Relaxed structures from a DFT study of interstitial H in amorphous In-Ga oxide (In:Ga = 1:2)

They can include metastable forms and reference structures, such as a clean host or a free molecule. Learned potentials proposed many of the starting structures, and made any amorphous part.

A periodic cell (Ga48HIn24O108, charge +1), relaxed in r2SCAN:
181
Lattice="13.0356 0 0 0 13.0356 0 0 0 13.0356" pbc="T T T"
Ga 10.923 0.449 0.1
O 3.884 2.752 0.127
O 1.141 6.453 0.1
O 6.46 4.619 0.303
O 11.5 2.159 0.449
O 6.186 8.787 0.454
O 4.453 10.968 0.472
Ga 0.067 3.123 0.556
O 3.91 5.664 0.702
O 8.806 8.297 0.678
Ga 9.985 9.816 0.735
In 2.84 1.06 0.939
Ga 4.781 4.08 1.018
O 3.365 8.563 0.953
In 2.324 10.395 1.294
O 7.242 2.308 1.427
Ga 7.922 4.096 1.384
In 10.35 6.837 1.389
O 0.475 9.373 1.406
In 5.915 12.361 1.429
O 1.547 12.485 1.744
O 10.973 12.589 1.7
O 1.025 3.997 1.841
Ga 0.941 5.883 1.83
O 8.918 10.729 1.918
O 10.925 8.771 2.042
O 9.097 5.333 2.082
In 7.386 9.247 2.131
In 4.181 7.102 2.199
O 4.384 0.379 2.288
O 12.228 6.187 2.298
O 7.65 13.023 2.532
Ga 9.381 12.352 2.672
O 4.763 3.767 2.816
In 12.8 12.824 2.829
Ga 12.466 9.197 2.939
O 6.134 10.838 2.859
O 2.297 1.791 2.957
O 12.523 1.834 3.025
O 5.953 6.189 2.998
O 2.316 6.366 2.972
Ga 7.695 1.844 3.209
O 2.975 10.659 3.276
Ga 0.977 3.026 3.446
O 7.54 3.814 3.418
O 9.548 1.544 3.586
O 4.99 8.457 3.565
In 2.812 12.695 3.58
O 12.547 10.915 3.686
Ga 4.621 10.174 3.8
O 7.822 8.363 3.939
Ga 8.833 5.187 3.982
Ga 11.146 2.566 4.099
Ga 5.907 4.661 4.112
In 3.95 2.443 4.201
O 10.013 6.693 4.163
O 12.618 3.924 4.426
In 12.045 6.127 4.398
O 12.899 8.108 4.367
Ga 6.268 7.392 4.455
In 6.854 12.105 4.512
O 9.317 12.144 4.517
O 6.652 1.128 4.62
Ga 2.689 5.632 4.637
O 2.254 3.797 4.753
O 10.022 3.967 4.792
O 0.991 12.819 4.793
Ga 9.357 8.21 4.958
O 7.336 5.841 5.166
O 4.329 6.131 5.203
O 3.539 0.663 5.252
O 5.085 11.087 5.318
Ga 0.358 11.153 5.321
O 5.33 3.447 5.434
O 10.49 9.582 5.426
Ga 9.442 0.739 5.5
O 11.201 1.343 5.604
O 1.175 6.149 5.582
O 7.595 10.569 5.719
O 1.538 9.852 5.813
Ga 1.003 8.012 5.926
Ga 9.361 10.943 6.104
O 5.958 8.142 6.22
Ga 1.958 0.745 6.307
In 0.51 4.231 6.325
O 8.524 2.146 6.35
O 11.676 5.617 6.397
O 0.687 2.043 6.626
In 6.434 2.109 6.562
Ga 9.679 3.534 6.587
Ga 6.05 9.986 6.627
O 2.863 8.03 6.731
O 9.034 7.569 6.756
O 12.319 11.254 6.817
Ga 4.475 7.123 6.905
O 9.33 12.593 6.997
Ga 7.437 6.205 7.076
Ga 12.059 1.548 7.226
Ga 10.29 6.263 7.325
O 12.678 8.203 7.325
Ga 11.483 9.635 7.265
Ga 2.734 9.845 7.269
O 2.083 12.117 7.273
O 6.197 0.179 7.395
O 8.864 4.98 7.355
O 5.661 5.756 7.511
O 3.268 1.505 7.579
O 11.135 3.117 7.689
O 4.465 10.481 7.708
In 4.19 12.653 7.69
O 9.76 10.034 7.842
O 0.691 4.449 8.307
O 7.077 10.164 8.284
O 6.324 3.146 8.489
Ga 8.459 8.843 8.468
In 7.92 12.579 8.507
O 3.335 4.367 8.64
In 0.426 11.615 8.608
O 7.55 7.198 8.748
O 12.194 0.552 8.778
Ga 5.157 4.557 8.81
O 4.663 7.946 8.816
Ga 2.926 2.565 8.953
O 1.93 9.7 8.97
O 10.738 6.139 9.095
O 8.671 1.501 9.197
In 11.89 4.338 9.309
O 12.116 10.046 9.267
O 2.013 7.084 9.425
In 0.231 8.164 9.391
Ga 1.793 5.257 9.593
In 5.515 10.546 9.72
Ga 7.663 2.904 9.775
O 4.209 12.321 9.784
Ga 6.056 7.305 9.894
Ga 3.216 8.41 9.914
In 10.454 0.881 10.027
O 1.488 2.65 10.128
O 9.335 8.602 10.131
O 9.436 12.032 10.12
O 1.391 12.472 10.191
O 6.792 12.222 10.276
O 4.056 2.314 10.428
O 5.6 5.511 10.37
O 0.019 5.717 10.382
O 8.284 4.506 10.486
O 11.129 2.864 10.646
In 9.41 6.524 10.62
In 10.464 10.268 10.573
O 6.299 8.924 10.84
In 0.415 1.094 10.882
O 3.833 10.018 10.983
In 5.229 0.691 11.084
Ga 2.736 11.614 11.095
O 6.79 2.233 11.298
O 2.566 4.834 11.29
O 3.829 7.585 11.533
O 12.912 8.199 11.466
O 11.784 0.099 11.552
Ga 2.799 3.038 11.646
Ga 6.919 5.089 11.628
O 7.613 6.829 11.639
Ga 8.104 12.088 11.637
Ga 12.599 6.325 12.046
Ga 7.59 8.66 12.221
O 8.56 10.383 12.183
O 10.728 6.553 12.327
O 1.557 10.662 12.337
O 3.515 12.957 12.257
O 9.193 0.524 12.402
Ga 10.685 3.476 12.362
Ga 2.86 6.295 12.385
O 11.303 10.276 12.528
Ga 4.527 9.086 12.617
Ga 0.041 9.616 12.633
O 6.683 0 12.691
O 1.313 2.048 12.687
O 12.202 4.486 12.735
Ga 7.792 1.749 12.794
O 8.971 3.396 12.933
H 4.119 11.73 12.94

A periodic cell (Ga48HIn24O108, charge +1), relaxed in HSE06:
181
Lattice="13.0356 0 0 0 13.0356 0 0 0 13.0356" pbc="T T T"
Ga 10.924 0.442 0.105
O 3.877 2.765 0.138
O 1.138 6.438 0.107
O 6.467 4.61 0.292
O 6.191 8.837 0.429
O 11.511 2.143 0.452
O 4.417 10.986 0.488
Ga 0.059 3.131 0.553
O 3.913 5.673 0.717
O 8.805 8.302 0.679
Ga 10 9.799 0.713
In 2.851 1.07 0.944
Ga 4.785 4.088 1.019
O 3.372 8.587 0.998
In 2.311 10.411 1.311
O 7.244 2.293 1.427
Ga 7.929 4.082 1.373
In 10.353 6.833 1.383
O 0.474 9.383 1.399
In 5.906 12.35 1.424
O 1.548 12.504 1.748
O 10.984 12.596 1.709
Ga 0.92 5.876 1.835
O 0.994 3.997 1.853
O 8.936 10.728 1.885
O 10.936 8.764 2.024
O 9.093 5.337 2.068
In 7.412 9.254 2.107
In 4.145 7.1 2.226
O 4.383 0.373 2.27
O 12.22 6.202 2.314
O 7.649 13.003 2.521
Ga 9.386 12.34 2.663
O 4.772 3.754 2.812
O 6.141 10.817 2.833
In 12.811 12.824 2.833
O 2.296 1.811 2.949
Ga 12.467 9.2 2.933
O 5.918 6.19 3.01
O 2.294 6.356 2.977
O 12.515 1.821 3.058
Ga 7.698 1.827 3.201
O 2.987 10.698 3.276
O 7.549 3.813 3.397
Ga 0.952 3.024 3.453
O 9.54 1.546 3.587
O 4.946 8.448 3.591
In 2.825 12.726 3.576
O 12.575 10.914 3.68
Ga 4.623 10.175 3.784
O 7.816 8.356 3.913
Ga 8.837 5.187 3.969
Ga 11.133 2.56 4.11
Ga 5.923 4.646 4.092
In 3.902 2.498 4.217
O 10.005 6.694 4.16
O 12.6 3.931 4.434
In 12.034 6.145 4.402
Ga 6.262 7.399 4.442
O 12.898 8.117 4.369
In 6.876 12.072 4.482
O 9.316 12.142 4.505
Ga 2.655 5.64 4.648
O 6.751 1.083 4.66
O 2.227 3.809 4.751
O 10.009 3.964 4.791
O 1.008 12.818 4.784
Ga 9.342 8.208 4.953
O 3.526 0.709 5.24
O 7.334 5.845 5.151
O 4.29 6.116 5.22
O 5.112 11.086 5.292
Ga 0.387 11.156 5.313
O 5.356 3.423 5.408
O 10.475 9.582 5.416
Ga 9.396 0.749 5.487
O 11.159 1.349 5.613
O 1.147 6.157 5.589
O 7.599 10.54 5.692
O 1.551 9.855 5.836
Ga 0.993 8.02 5.933
Ga 9.347 10.946 6.096
O 5.94 8.141 6.204
Ga 1.957 0.761 6.305
In 0.465 4.247 6.334
O 8.518 2.157 6.378
O 11.666 5.645 6.393
O 0.671 2.049 6.595
In 6.436 2.104 6.567
Ga 9.676 3.536 6.585
Ga 6.05 9.985 6.61
O 2.844 8.015 6.748
O 9.046 7.572 6.751
O 12.324 11.26 6.789
Ga 4.463 7.115 6.882
O 9.261 12.594 6.974
Ga 7.433 6.198 7.059
Ga 12.05 1.561 7.206
Ga 11.481 9.653 7.231
O 8.859 4.985 7.337
Ga 10.281 6.256 7.342
O 12.686 8.24 7.339
Ga 2.746 9.822 7.288
O 2.061 12.148 7.284
O 6.163 0.218 7.454
O 5.658 5.766 7.515
O 3.253 1.503 7.595
O 11.145 3.134 7.673
O 4.46 10.5 7.69
In 4.168 12.662 7.733
O 9.768 10.046 7.822
O 0.693 4.426 8.309
O 7.065 10.135 8.258
Ga 8.47 8.842 8.439
O 6.332 3.163 8.496
In 7.914 12.633 8.521
In 0.386 11.694 8.582
O 12.177 0.555 8.747
O 3.344 4.363 8.671
O 7.559 7.199 8.715
Ga 5.164 4.568 8.818
O 4.645 7.943 8.808
Ga 2.937 2.567 8.97
O 1.977 9.69 8.998
O 10.728 6.084 9.105
O 8.687 1.51 9.223
In 11.894 4.31 9.317
O 12.131 10.108 9.264
In 0.284 8.28 9.38
O 1.982 7.082 9.466
Ga 1.772 5.253 9.608
In 5.532 10.528 9.709
Ga 7.657 2.904 9.794
Ga 6.067 7.313 9.831
O 4.221 12.299 9.801
Ga 3.226 8.385 9.936
In 10.476 0.885 10.026
O 1.503 2.615 10.149
O 9.392 8.589 10.07
O 9.454 12.046 10.124
O 1.383 12.443 10.2
O 6.806 12.195 10.267
O 4.064 2.291 10.438
O 5.621 5.545 10.364
O 0.028 5.608 10.43
O 8.277 4.499 10.508
O 11.109 2.861 10.649
In 9.449 6.54 10.634
In 10.463 10.272 10.553
O 6.339 8.899 10.791
In 0.467 1.063 10.942
O 3.871 10.012 10.996
In 5.231 0.668 11.093
Ga 2.746 11.593 11.095
O 6.798 2.178 11.296
O 2.585 4.826 11.293
O 12.942 8.192 11.44
O 11.795 0.124 11.555
Ga 2.816 3.035 11.647
Ga 6.932 5.129 11.63
O 3.8 7.597 11.57
Ga 8.114 12.074 11.631
O 7.678 6.834 11.661
Ga 12.609 6.319 12.036
O 8.577 10.361 12.144
Ga 7.585 8.661 12.208
O 10.756 6.596 12.333
O 1.573 10.646 12.343
O 3.503 12.962 12.253
O 9.19 0.492 12.431
Ga 10.683 3.449 12.368
Ga 2.857 6.277 12.395
O 11.312 10.251 12.501
Ga 4.503 9.099 12.647
Ga 0.054 9.602 12.621
O 1.317 2.055 12.705
O 6.679 12.999 12.688
Ga 7.793 1.724 12.799
O 12.16 4.49 12.777
O 8.975 3.361 12.944
H 4.09 11.743 12.956

A periodic cell (Ga48HIn24O108, charge +1), relaxed in r2SCAN:
181
Lattice="13.0356 0 0 0 13.0356 0 0 0 13.0356" pbc="T T T"
Ga 10.932 0.497 0.118
O 3.925 2.753 0.09
O 1.156 6.454 0.104
O 6.495 4.644 0.33
O 4.364 10.902 0.309
O 11.48 2.216 0.477
Ga 0.071 3.148 0.547
O 6.217 8.725 0.502
O 3.9 5.638 0.735
O 8.852 8.302 0.66
Ga 10.026 9.831 0.739
In 2.853 1.061 0.935
O 3.352 8.499 0.944
Ga 4.811 4.068 0.982
In 2.405 10.423 1.232
In 5.737 12.178 1.274
O 7.283 2.312 1.407
Ga 7.988 4.084 1.361
In 10.38 6.84 1.364
O 0.523 9.399 1.407
O 1.543 12.487 1.736
O 10.956 12.605 1.696
Ga 0.938 5.875 1.824
O 1.012 3.998 1.861
O 10.972 8.761 2.018
O 8.974 10.712 1.958
O 9.104 5.363 2.087
In 7.451 9.259 2.12
In 4.161 7.107 2.209
O 4.382 0.328 2.276
O 12.229 6.174 2.302
O 7.566 12.951 2.502
Ga 9.351 12.38 2.671
O 4.86 3.653 2.763
O 6.075 10.737 2.823
In 12.799 12.797 2.805
O 2.304 1.786 2.935
Ga 12.509 9.2 2.922
O 12.517 1.806 3.038
O 2.303 6.347 3.005
O 5.851 6.155 3.108
Ga 7.666 1.765 3.156
O 2.965 10.632 3.253
Ga 0.965 2.991 3.449
O 7.632 3.774 3.397
O 9.525 1.494 3.55
In 2.808 12.664 3.567
O 12.511 10.911 3.69
O 4.807 8.33 3.786
Ga 4.581 10.096 3.813
O 7.811 8.343 3.936
Ga 6.033 4.535 3.988
Ga 8.88 5.189 3.991
Ga 11.132 2.53 4.087
In 3.963 2.405 4.159
O 10.024 6.697 4.188
O 12.611 3.911 4.425
In 12.056 6.134 4.405
O 12.916 8.104 4.356
In 6.785 12.092 4.438
Ga 6.294 7.388 4.495
O 9.261 12.138 4.516
O 6.586 1.151 4.589
Ga 2.529 5.571 4.642
O 2.248 3.743 4.746
O 10.028 3.933 4.786
O 0.996 12.803 4.79
Ga 9.348 8.206 4.979
O 3.543 0.66 5.229
O 7.346 5.818 5.17
O 5.055 11.067 5.295
Ga 0.33 11.151 5.317
O 5.312 3.527 5.417
O 10.465 9.586 5.432
Ga 9.42 0.715 5.499
O 4.119 5.925 5.514
O 11.178 1.32 5.599
O 1.092 6.136 5.628
O 7.553 10.571 5.693
H 4.49 5.067 5.836
O 1.525 9.855 5.786
Ga 0.99 8.028 5.938
Ga 9.315 10.932 6.101
Ga 1.969 0.728 6.295
O 8.514 2.139 6.331
O 5.953 8.11 6.264
In 0.384 4.186 6.37
O 11.635 5.593 6.395
In 6.426 2.12 6.546
O 0.676 2.007 6.613
Ga 9.692 3.513 6.589
Ga 6.032 9.993 6.628
O 2.882 8.066 6.719
O 9.006 7.552 6.766
O 12.331 11.249 6.838
O 9.329 12.579 6.999
Ga 7.427 6.184 7.104
Ga 4.477 7.209 7.106
Ga 12.057 1.487 7.222
Ga 2.719 9.899 7.241
Ga 10.268 6.257 7.335
O 12.649 8.194 7.314
Ga 11.467 9.648 7.292
O 2.122 12.1 7.267
O 6.204 0.201 7.391
O 8.86 4.954 7.361
O 5.647 5.737 7.539
O 3.274 1.517 7.559
O 11.189 3.116 7.65
O 4.464 10.487 7.714
In 4.204 12.669 7.73
O 9.73 10.023 7.843
O 0.709 4.403 8.338
O 7.056 10.146 8.282
O 6.367 3.165 8.463
Ga 8.432 8.841 8.488
In 7.942 12.621 8.518
O 3.337 4.401 8.604
In 0.466 11.567 8.634
O 12.209 0.512 8.773
O 7.536 7.187 8.779
Ga 2.934 2.593 8.926
Ga 5.161 4.527 8.873
O 4.687 7.948 8.884
O 1.867 9.693 8.909
O 10.733 6.141 9.095
O 8.729 1.52 9.191
In 11.895 4.343 9.324
O 12.092 10.019 9.263
O 2.042 7.103 9.401
In 0.224 8.143 9.382
Ga 1.814 5.281 9.588
In 5.532 10.574 9.74
Ga 7.705 2.913 9.756
O 4.277 12.361 9.808
Ga 3.202 8.447 9.938
In 10.516 0.889 10.042
Ga 6.08 7.303 9.997
O 9.478 12.05 10.139
O 1.549 2.596 10.157
O 9.303 8.614 10.161
O 1.468 12.406 10.191
O 0.027 5.776 10.344
O 6.839 12.234 10.267
O 4.157 2.45 10.35
O 5.596 5.492 10.412
O 8.295 4.528 10.466
O 11.079 2.911 10.629
In 9.396 6.529 10.613
In 10.464 10.268 10.581
O 6.298 8.963 10.89
O 3.802 10.012 10.896
In 0.565 1 10.975
In 5.217 0.756 11.099
Ga 2.828 11.639 11.226
O 6.817 2.268 11.288
O 2.569 4.854 11.289
O 3.866 7.596 11.541
O 12.934 8.21 11.473
O 11.832 0.153 11.59
Ga 2.85 3.048 11.616
Ga 6.942 5.059 11.638
O 7.577 6.838 11.618
Ga 8.123 12.103 11.638
Ga 12.62 6.346 12.03
O 3.4 0.162 12.147
Ga 7.607 8.672 12.239
O 8.565 10.406 12.218
Ga 10.697 3.514 12.347
O 10.734 6.544 12.304
O 1.549 10.685 12.33
O 9.209 0.539 12.404
Ga 2.889 6.315 12.4
O 11.324 10.286 12.523
Ga 4.554 9.122 12.649
Ga 0.063 9.627 12.644
O 6.678 0.017 12.684
O 1.319 2.082 12.719
O 12.233 4.507 12.697
Ga 7.787 1.728 12.782
O 8.979 3.432 12.901

A periodic cell (Ga48HIn24O108, charge +1), relaxed in HSE06:
181
Lattice="13.0356 0 0 0 13.0356 0 0 0 13.0356" pbc="T T T"
Ga 10.935 0.484 0.119
O 3.93 2.763 0.099
O 1.149 6.439 0.115
O 6.498 4.64 0.32
O 4.305 10.939 0.288
O 11.474 2.198 0.489
O 6.213 8.804 0.466
Ga 0.042 3.158 0.572
O 8.835 8.301 0.666
Ga 10.029 9.808 0.713
O 3.901 5.647 0.753
In 2.861 1.079 0.949
Ga 4.816 4.078 0.99
O 3.363 8.538 1.007
In 2.375 10.444 1.253
In 5.715 12.164 1.259
O 7.27 2.299 1.407
Ga 7.987 4.069 1.354
In 10.376 6.837 1.363
O 0.513 9.399 1.399
O 1.536 12.509 1.743
O 10.968 12.608 1.707
Ga 0.914 5.877 1.836
O 0.975 4.008 1.886
O 8.973 10.714 1.908
O 10.97 8.757 2.005
O 9.102 5.359 2.073
In 7.458 9.266 2.104
In 4.12 7.103 2.239
O 4.374 0.318 2.252
O 12.217 6.196 2.321
O 7.569 12.936 2.491
Ga 9.352 12.361 2.654
O 4.862 3.644 2.765
O 6.072 10.733 2.791
In 12.803 12.804 2.814
O 2.301 1.807 2.936
Ga 12.5 9.201 2.916
O 2.28 6.343 3.02
Ga 7.665 1.748 3.147
O 12.511 1.805 3.06
O 5.81 6.152 3.13
O 2.974 10.675 3.251
O 7.632 3.778 3.378
Ga 0.944 2.996 3.464
O 9.515 1.503 3.55
In 2.816 12.698 3.567
O 12.539 10.912 3.678
O 4.807 8.343 3.77
Ga 4.581 10.104 3.793
O 7.807 8.338 3.912
Ga 6.039 4.528 3.981
Ga 8.88 5.187 3.977
Ga 11.118 2.53 4.09
In 3.915 2.464 4.179
O 10.016 6.697 4.182
O 12.598 3.922 4.442
In 12.044 6.153 4.412
O 12.915 8.113 4.357
In 6.8 12.071 4.409
Ga 6.288 7.396 4.482
O 9.268 12.136 4.496
O 6.665 1.114 4.62
O 2.232 3.758 4.742
Ga 2.497 5.581 4.663
O 10.018 3.934 4.784
O 1.012 12.803 4.784
Ga 9.339 8.201 4.972
O 3.532 0.708 5.22
O 7.348 5.823 5.157
Ga 0.357 11.149 5.303
O 5.077 11.066 5.269
O 5.326 3.514 5.409
O 10.448 9.586 5.418
Ga 9.384 0.724 5.473
O 4.089 5.914 5.529
O 11.143 1.326 5.591
O 1.069 6.145 5.644
O 7.552 10.557 5.66
H 4.475 5.063 5.834
O 1.54 9.857 5.796
Ga 0.981 8.038 5.945
Ga 9.3 10.936 6.087
O 5.93 8.11 6.242
Ga 1.973 0.74 6.298
O 8.511 2.146 6.349
In 0.329 4.203 6.39
O 11.626 5.623 6.393
In 6.43 2.119 6.55
O 0.666 2.013 6.575
Ga 9.693 3.51 6.584
Ga 6.031 9.993 6.606
O 2.87 8.062 6.73
O 9.023 7.553 6.763
O 12.343 11.249 6.806
O 9.263 12.584 6.968
Ga 7.423 6.162 7.088
Ga 4.469 7.207 7.091
Ga 12.053 1.491 7.184
O 8.859 4.951 7.343
O 12.656 8.229 7.326
Ga 11.464 9.669 7.265
Ga 2.726 9.894 7.254
O 2.114 12.119 7.277
Ga 10.259 6.245 7.356
O 6.177 0.247 7.454
O 5.642 5.737 7.534
O 3.252 1.507 7.592
O 11.21 3.13 7.624
O 4.462 10.511 7.7
O 9.734 10.04 7.815
In 4.189 12.68 7.788
O 7.041 10.086 8.246
O 0.718 4.36 8.349
Ga 8.449 8.826 8.442
O 6.387 3.185 8.472
In 7.954 12.699 8.528
O 3.343 4.395 8.638
In 0.433 11.637 8.607
O 12.18 0.485 8.702
O 7.55 7.17 8.742
Ga 5.168 4.532 8.879
O 4.668 7.927 8.875
O 1.904 9.694 8.927
Ga 2.931 2.595 8.952
O 10.728 6.073 9.107
O 8.768 1.538 9.218
In 11.905 4.304 9.339
O 12.101 10.075 9.252
O 2.008 7.105 9.437
In 0.271 8.256 9.369
Ga 1.795 5.28 9.604
In 5.566 10.556 9.723
Ga 7.711 2.914 9.778
O 4.308 12.342 9.846
Ga 6.102 7.308 9.93
In 10.576 0.89 10.032
Ga 3.213 8.427 9.953
O 9.375 8.588 10.076
O 9.521 12.074 10.15
O 1.575 2.539 10.213
O 6.879 12.194 10.242
O 1.469 12.355 10.197
O 4.18 2.445 10.357
O 5.618 5.524 10.404
O 0.039 5.665 10.395
O 8.293 4.523 10.497
O 11.051 2.908 10.633
In 9.438 6.539 10.628
In 10.459 10.265 10.557
O 6.344 8.933 10.827
O 3.845 9.999 10.893
In 5.208 0.75 11.115
In 0.699 0.922 11.124
Ga 2.85 11.605 11.239
O 6.832 2.206 11.282
O 2.592 4.851 11.292
O 12.963 8.197 11.443
O 11.872 0.191 11.601
Ga 2.88 3.053 11.62
Ga 6.953 5.104 11.642
O 7.639 6.846 11.631
O 3.818 7.618 11.586
Ga 8.143 12.088 11.623
Ga 12.624 6.336 12.025
O 3.321 0.201 12.119
Ga 7.596 8.674 12.226
O 8.589 10.375 12.161
O 10.759 6.594 12.315
O 1.555 10.667 12.337
Ga 10.686 3.48 12.356
Ga 2.88 6.297 12.413
O 9.197 0.493 12.453
O 11.328 10.254 12.495
Ga 0.068 9.606 12.63
Ga 4.514 9.141 12.678
O 6.655 13.014 12.666
Ga 7.785 1.7 12.791
O 1.318 2.103 12.786
O 12.177 4.512 12.75
O 8.976 3.388 12.915

A periodic cell (Ga48HIn24O108, charge +1), relaxed in r2SCAN:
181
Lattice="13.0356 0 0 0 13.0356 0 0 0 13.0356" pbc="T T T"
Ga 10.947 0.452 0.098
O 3.891 2.792 0.121
O 1.126 6.433 0.128
O 6.451 4.654 0.31
O 4.103 10.95 0.278
O 6.169 8.943 0.416
O 11.479 2.169 0.467
Ga 0.069 3.094 0.551
O 3.905 5.689 0.715
O 8.772 8.312 0.666
Ga 9.954 9.819 0.767
In 2.856 1.088 0.933
Ga 4.778 4.107 1.031
O 3.341 8.51 1.068
In 5.677 12.177 1.22
O 7.197 2.332 1.411
Ga 7.904 4.109 1.39
In 10.322 6.84 1.399
In 2.265 10.317 1.422
O 0.422 9.275 1.5
O 10.963 12.576 1.693
O 1.521 12.48 1.753
O 1.007 3.97 1.857
Ga 0.914 5.856 1.854
O 8.887 10.743 1.925
O 9.069 5.35 2.093
O 10.861 8.764 2.103
In 7.373 9.256 2.127
O 4.357 0.319 2.245
O 12.196 6.158 2.309
In 4.137 7.059 2.296
O 7.575 13.007 2.47
Ga 9.332 12.404 2.627
O 4.74 3.785 2.835
O 6.043 10.823 2.792
In 12.772 12.788 2.845
O 2.336 1.792 2.984
O 12.536 1.804 3.03
O 5.959 6.206 3.004
O 2.273 6.313 3.027
Ga 12.399 9.162 3.027
Ga 7.651 1.825 3.167
O 7.522 3.816 3.42
O 2.934 10.655 3.375
O 9.529 1.532 3.543
Ga 0.985 3.002 3.464
O 4.966 8.456 3.642
In 2.781 12.708 3.554
O 12.555 10.891 3.737
Ga 4.597 10.177 3.835
O 7.841 8.359 3.922
Ga 8.82 5.172 3.987
Ga 11.146 2.537 4.079
Ga 5.89 4.678 4.129
In 3.969 2.441 4.244
O 10.007 6.669 4.199
O 12.627 3.892 4.444
In 12.021 6.056 4.415
O 12.852 8.041 4.418
In 6.87 12.12 4.398
Ga 6.3 7.402 4.459
O 9.289 12.156 4.481
O 6.628 1.149 4.597
Ga 2.667 5.588 4.694
O 2.253 3.751 4.798
O 10.042 3.956 4.76
O 0.994 12.817 4.814
Ga 9.379 8.216 4.952
O 7.335 5.837 5.175
O 4.331 6.082 5.197
O 3.564 0.602 5.259
O 5.104 11.158 5.322
O 10.503 9.595 5.414
Ga 0.386 11.147 5.367
Ga 9.447 0.733 5.478
O 5.337 3.455 5.459
O 11.212 1.318 5.594
O 1.162 6.103 5.65
O 7.595 10.565 5.642
O 1.527 9.796 5.815
Ga 0.967 7.968 5.962
Ga 9.357 10.941 6.07
O 5.976 8.126 6.227
Ga 1.941 0.727 6.34
O 8.58 2.163 6.33
In 0.489 4.182 6.371
O 11.655 5.543 6.425
O 0.674 2.015 6.636
In 6.515 2.159 6.551
Ga 9.748 3.548 6.574
Ga 6.103 9.968 6.602
O 2.88 7.983 6.7
O 9.048 7.58 6.757
Ga 4.489 7.09 6.906
O 12.399 11.24 6.899
O 9.372 12.584 6.973
Ga 7.45 6.188 7.084
Ga 12.063 1.477 7.243
Ga 2.763 9.79 7.234
In 4.329 12.624 7.207
O 6.318 0.193 7.29
O 8.89 4.974 7.348
Ga 10.3 6.282 7.337
Ga 11.503 9.66 7.326
O 2.141 12.084 7.252
O 12.626 8.16 7.354
O 3.296 1.49 7.529
O 5.675 5.744 7.532
O 11.168 3.073 7.697
O 4.491 10.463 7.658
O 9.764 10.051 7.832
O 7.104 10.175 8.246
O 0.7 4.381 8.364
O 6.395 3.174 8.488
Ga 8.479 8.842 8.459
In 7.972 12.604 8.495
O 3.346 4.384 8.603
O 7.563 7.198 8.739
In 0.588 11.483 8.699
O 12.283 0.518 8.82
Ga 5.173 4.539 8.846
O 4.641 7.945 8.816
Ga 3.01 2.558 8.908
O 1.892 9.64 8.891
O 10.738 6.151 9.108
O 8.729 1.509 9.194
In 11.876 4.334 9.325
O 12.127 10.005 9.319
O 2.011 7.084 9.426
In 0.156 8.044 9.431
O 4.329 12.586 9.449
Ga 1.822 5.259 9.581
In 5.508 10.568 9.648
H 3.354 12.581 9.583
Ga 7.733 2.924 9.779
Ga 6.062 7.329 9.868
Ga 3.187 8.451 9.898
In 10.53 0.894 10.032
O 1.618 2.528 10.147
O 9.359 8.601 10.117
O 9.453 12.059 10.128
O 6.767 12.234 10.232
O 1.667 12.319 10.275
O 4.211 2.484 10.36
O 5.578 5.548 10.385
O 0.004 5.765 10.363
O 8.277 4.547 10.505
O 11.031 2.916 10.642
In 9.398 6.532 10.635
In 10.459 10.277 10.601
O 6.323 8.956 10.767
In 0.607 0.928 10.921
O 3.825 10.114 10.851
In 5.274 0.783 11.034
O 6.864 2.229 11.295
O 2.555 4.848 11.29
O 12.869 8.161 11.519
O 11.853 0.113 11.566
Ga 2.867 3.043 11.607
Ga 6.902 5.129 11.637
O 7.591 6.869 11.641
O 3.722 7.702 11.583
Ga 8.09 12.104 11.615
Ga 2.816 11.517 11.657
O 3.477 0.191 12.106
Ga 12.587 6.288 12.069
O 8.561 10.4 12.148
Ga 7.561 8.711 12.188
O 9.201 0.507 12.427
Ga 10.673 3.491 12.377
Ga 2.843 6.314 12.404
O 10.704 6.501 12.35
O 1.446 10.593 12.486
O 11.276 10.256 12.573
O 1.315 2.027 12.707
O 12.229 4.46 12.708
Ga 4.44 9.136 12.705
Ga 13.002 9.521 12.738
O 6.662 13.015 12.663
Ga 7.811 1.739 12.821
O 8.967 3.399 12.965
